Relaxed surfaces of MgPd (P4/mmm)

Miller indices refer to the conventional cell with roughly a = 3.0 Å, c = 3.4 Å. A slab's termination, or an adsorbate's site, needn't be the most stable one. Unless it was free, the lattice is the bulk crystal's, which may come from another functional.

A (101) slab (7 Mg and 7 Pd atoms), relaxed in r2SCAN:
14
Lattice="3.0504 0 0 0 4.5444 0 0 0 27.8864" pbc="T T F"
Mg 0 3.018 7.072
Pd 1.525 0.745 7.324
Pd 1.525 3.037 9.388
Mg 0 0.771 9.464
Pd 1.525 0.812 11.703
Mg 0 3.087 11.667
Mg 0 0.899 13.943
Pd 1.525 3.171 13.943
Pd 1.525 0.985 16.183
Mg 0 3.255 16.219
Mg 0 1.027 18.423
Pd 1.525 3.304 18.498
Pd 1.525 1.052 20.562
Mg 0 3.324 20.814

A (110) slab (7 Mg and 7 Pd atoms), relaxed in r2SCAN:
14
Lattice="3.3685 0 0 0 4.3139 0 0 0 27.2617" pbc="T T F"
Mg 0 0 7.003
Pd 1.684 2.157 7.285
Pd 1.684 0 9.275
Mg 0 2.157 9.316
Mg 0 0 11.451
Pd 1.684 2.157 11.47
Pd 1.684 0 13.631
Mg 0 2.157 13.631
Mg 0 0 15.811
Pd 1.684 2.157 15.792
Mg 0 2.157 17.946
Pd 1.684 0 17.987
Pd 1.684 2.157 19.976
Mg 0 0 20.259

A (211) slab (24 Mg and 24 Pd atoms), relaxed in r2SCAN:
48
Lattice="5.4733 0 0 0.7462 9.0581 0 0 0 29.493" pbc="T T F"
Mg 2.335 8.813 7.156
Pd 5.045 8.813 7.441
Mg 5.352 2.047 8.318
Mg 5.797 6.398 8.318
Pd 2.584 1.903 8.519
Pd 3.056 6.662 8.528
Mg 3.627 4.222 9.511
Pd 0.929 4.155 9.687
Pd 1.317 8.745 9.677
Mg 4.06 8.737 9.785
Pd 4.393 1.939 10.914
Mg 1.997 6.402 10.934
Pd 4.753 6.377 10.924
Mg 1.628 1.874 10.962
Pd 2.729 4.099 12.191
Mg 5.447 4.091 12.196
Pd 3.05 8.609 12.241
Mg 5.801 8.627 12.211
Pd 0.651 1.768 13.495
Mg 3.394 1.774 13.462
Pd 1.023 6.301 13.469
Mg 3.76 6.288 13.476
Mg 1.724 3.978 14.724
Pd 4.784 8.497 14.742
Pd 4.462 3.97 14.751
Mg 2.05 8.489 14.769
Pd 2.376 1.641 15.998
Mg 5.106 1.635 16.031
Pd 2.751 6.166 16.024
Mg 5.487 6.178 16.017
Mg 3.445 3.84 17.282
Pd 0.724 3.857 17.252
Pd 1.044 8.367 17.302
Mg 3.8 8.376 17.297
Mg 1.399 1.535 18.531
Pd 4.108 1.469 18.579
Mg 1.776 6.065 18.559
Pd 4.493 6.09 18.569
Mg 5.187 3.729 19.708
Pd 2.456 3.722 19.816
Pd 2.844 8.312 19.806
Mg 5.62 8.245 19.982
Pd 0.443 1.505 20.974
Pd 0.717 5.805 20.965
Mg 3.148 1.362 21.175
Mg 3.45 6.069 21.175
Pd 4.201 3.654 22.052
Mg 1.438 3.653 22.337

A (112) slab (24 Mg and 24 Pd atoms), relaxed in r2SCAN:
48
Lattice="5.4733 0 0 0 8.6278 0 0 0 30.2499" pbc="T T F"
Mg 2.374 0 7.247
Pd 5.075 0 7.532
Mg 0.572 2.274 8.442
Mg 0.572 6.354 8.442
Pd 3.273 2.101 8.654
Pd 3.273 6.527 8.654
Pd 1.468 0 9.807
Mg 4.236 4.314 9.765
Mg 4.244 0 9.939
Pd 1.538 4.314 9.869
Pd 5.242 2.191 11.139
Pd 5.242 6.437 11.139
Mg 2.499 2.146 11.176
Mg 2.499 6.482 11.176
Mg 0.763 0 12.456
Pd 3.497 0 12.516
Mg 0.795 4.314 12.483
Pd 3.529 4.314 12.46
Pd 1.794 2.147 13.808
Mg 4.538 2.161 13.792
Pd 1.794 6.481 13.808
Mg 4.538 6.467 13.792
Pd 0.084 0 15.121
Pd 0.081 4.314 15.129
Mg 2.818 4.314 15.099
Mg 2.82 0 15.15
Pd 3.844 2.167 16.442
Pd 3.844 6.461 16.442
Mg 1.1 2.153 16.458
Mg 1.1 6.475 16.458
Pd 2.141 4.314 17.734
Pd 2.11 0 17.79
Mg 4.844 0 17.767
Mg 4.876 4.314 17.794
Pd 0.397 2.123 19.111
Mg 3.139 2.168 19.074
Pd 0.397 6.505 19.111
Mg 3.139 6.46 19.074
Mg 1.395 4.314 20.311
Pd 4.101 0 20.381
Pd 4.171 4.314 20.443
Mg 1.403 0 20.484
Pd 2.365 2.213 21.596
Pd 2.365 6.414 21.596
Mg 5.066 2.04 21.808
Mg 5.066 6.588 21.808
Pd 0.563 4.314 22.718
Mg 3.264 4.314 23.002
